Relaxed surfaces of InAgGeS4 (Pna21)

Miller indices refer to the conventional cell with roughly a = 13.2 Å, b = 8.1 Å, c = 6.4 Å. A slab's termination, or an adsorbate's site, needn't be the most stable one. Unless it was free, the lattice is the bulk crystal's, which may come from another functional.

A (110) slab (8 Ag, 8 Ge, 8 In and 32 S atoms), relaxed in r2SCAN:
56
Lattice="6.3748 0 0 0 15.3032 0 0 0 26.2132" pbc="T T F"
S 4.129 1.323 7.057
S 3.801 13.108 7.269
S 3.886 5.653 7.468
S 4.053 9.211 7.476
Ag 6.21 13.183 7.844
S 1.022 0.006 8.21
S 0.962 7.742 8.218
In 6.168 5.637 8.324
Ge 3.284 15.093 8.27
Ag 3.264 3.184 8.398
Ge 3.184 7.501 8.514
S 0.687 3.432 8.709
In 3.267 11.197 8.74
S 0.75 11.071 8.843
S 3.911 15.215 10.438
In 0.011 15.14 10.457
Ag 6.319 7.621 10.637
S 3.768 7.572 10.685
S 4.163 3.417 10.85
Ge 0.016 3.498 10.858
Ge 0.018 11.352 10.919
S 4.18 11.139 11.033
S 0.692 5.393 11.835
In 3.2 5.438 11.85
S 0.893 1.747 11.865
Ag 3.168 13.307 11.941
S 0.87 9.594 12.034
S 0.634 13.221 11.96
S 4.058 5.709 14.179
Ag 6.355 1.996 14.272
S 3.822 2.082 14.254
S 4.08 13.556 14.348
In 0.013 9.865 14.363
S 3.88 9.91 14.378
S 0.992 4.164 15.18
Ge 3.205 3.951 15.294
Ge 3.204 11.806 15.355
S 0.976 11.886 15.363
S 0.581 7.731 15.529
Ag 3.132 7.682 15.576
S 0.724 0.089 15.775
In 3.199 0.163 15.756
S 3.937 4.232 17.37
In 0.079 4.106 17.473
S 3.875 11.871 17.504
Ge 6.371 7.802 17.699
Ag 0.076 12.119 17.815
Ge 0.097 0.21 17.943
In 2.981 9.666 17.889
S 4.149 7.561 17.996
S 4.209 15.298 18.003
Ag 3.022 2.12 18.37
S 0.866 6.092 18.737
S 0.699 9.65 18.745
S 0.614 2.196 18.944
S 0.942 13.98 19.156

A (010) slab (8 Ag, 8 Ge, 8 In and 32 S atoms), relaxed in r2SCAN with the first 26 atoms held:
56
Lattice="6.3748 0 0 0 12.9117 0 0 0 31.0052" pbc="T T F"
Ag 3.166 11.745 11.483
In 0.018 7.675 11.658
S 3.896 7.762 11.668
S 0.885 2.215 13.253
S 4.162 4.041 13.32
Ge 0.006 4.27 13.319
Ge 3.193 8.642 13.579
S 0.975 8.871 13.578
S 4.073 10.696 13.645
S 0.709 5.15 15.23
In 3.205 5.237 15.24
Ag 6.353 1.166 15.414
S 3.804 1.182 15.526
S 3.804 7.637 15.479
Ag 6.353 7.622 15.591
S 0.709 11.606 15.775
In 3.205 11.693 15.766
Ge 3.193 2.186 17.427
S 0.975 2.415 17.427
S 4.073 4.241 17.361
S 4.162 10.497 17.685
Ge 0.006 10.726 17.686
S 0.885 8.671 17.752
In 0.018 1.219 19.347
S 3.896 1.306 19.337
Ag 3.166 5.29 19.522
S 3.777 1.477 7.162
Ag 6.15 0.989 7.709
S 0.987 11.715 7.74
In 3.237 12.451 8.559
Ge 3.24 2.733 9.022
S 4.105 4.637 9.029
S 0.975 2.701 9.121
S 4.286 10.417 9.337
S 0.954 8.696 9.603
Ge 0.119 10.707 9.554
S 3.916 1.25 10.693
In 0.077 1.401 11.039
Ag 3.205 5.284 11.264
S 0.622 11.89 11.397
S 0.651 5.28 11.454
S 0.622 5.435 19.608
S 0.651 11.736 19.552
Ag 3.205 11.74 19.741
In 0.077 7.857 19.966
S 3.916 7.706 20.312
S 0.954 2.24 21.402
Ge 0.119 4.251 21.451
S 4.286 3.961 21.668
S 0.975 9.157 21.884
Ge 3.24 9.188 21.983
S 4.105 11.093 21.976
In 3.237 5.995 22.446
S 0.987 5.259 23.266
Ag 6.15 7.445 23.296
S 3.777 7.933 23.843

A (120) slab (12 Ag, 12 Ge, 12 In and 48 S atoms), relaxed in r2SCAN with the first 41 atoms held:
84
Lattice="6.3748 0 0 0 27.0984 0 0 0 28.6726" pbc="T T F"
S 0.617 25.343 11.887
S 4.073 17.531 12.037
Ag 3.166 25.391 11.989
Ge 0.006 4.03 12.091
S 4.162 3.812 12.16
S 0.709 11.765 12.207
In 3.205 11.845 12.171
S 0.885 2.052 12.651
Ge 3.193 15.593 12.722
S 0.975 15.811 12.653
S 3.804 7.893 13.128
Ag 6.353 7.913 13.239
In 0.018 21.565 13.39
S 3.896 21.651 13.372
S 0.709 5.447 13.645
In 3.205 5.533 13.627
Ag 3.166 19.186 13.778
S 0.617 19.205 13.889
Ge 0.006 11.505 14.295
S 4.162 11.287 14.364
S 4.073 25.047 14.366
In 0.018 15.253 14.845
S 3.896 15.334 14.81
Ge 3.193 23.069 14.926
S 0.975 23.287 14.856
Ag 6.353 1.707 15.028
S 0.885 9.567 14.98
S 3.804 1.756 15.13
S 0.617 13.039 15.801
Ag 3.166 13.087 15.903
S 4.073 5.227 15.951
Ge 0.006 18.824 16.005
S 4.162 18.606 16.074
S 0.709 26.559 16.121
In 3.205 26.639 16.085
Ge 3.193 3.289 16.636
S 0.975 3.507 16.567
S 0.885 16.846 16.565
S 3.804 22.688 17.042
Ag 6.353 22.707 17.153
S 3.896 9.347 17.286
S 3.767 26.588 7.154
Ag 6.154 26.333 7.803
S 4.09 3.04 7.947
S 0.933 24.196 8.394
Ge 3.243 1.22 8.567
S 0.978 1.267 8.689
In 3.184 25.085 8.996
S 3.859 6.918 9.485
Ag 3.212 4.384 9.827
S 0.643 4.519 10.004
In 6.162 6.773 10.245
S 4.253 23.4 10.337
S 4.07 10.291 10.429
Ge 0.092 23.714 10.428
S 3.924 0.35 10.602
In 0.08 0.476 10.88
S 0.959 8.749 10.885
Ge 3.188 8.41 11.022
S 3.7 14.029 11.145
S 0.921 21.826 11.079
Ag 6.075 13.996 11.669
In 2.944 20.448 16.891
In 0.007 9.386 17.296
S 0.655 20.227 17.627
Ag 3.202 6.871 17.763
S 0.646 6.984 17.807
S 4.128 12.943 18.233
S 4.174 25.894 18.229
Ge 0.065 26.051 18.224
S 3.931 3.02 18.705
S 0.999 11.144 18.716
Ge 3.27 11.087 18.655
In 0.07 2.813 18.759
S 0.865 24.229 18.952
Ag 2.98 0.738 19.153
S 0.582 0.609 19.727
Ge 0.061 6.353 19.876
S 4.219 6.084 20.103
S 0.914 4.434 20.441
In 3.065 8.182 20.417
Ag 6.22 9.915 20.528
S 3.815 10.431 20.822
S 0.839 7.796 21.422
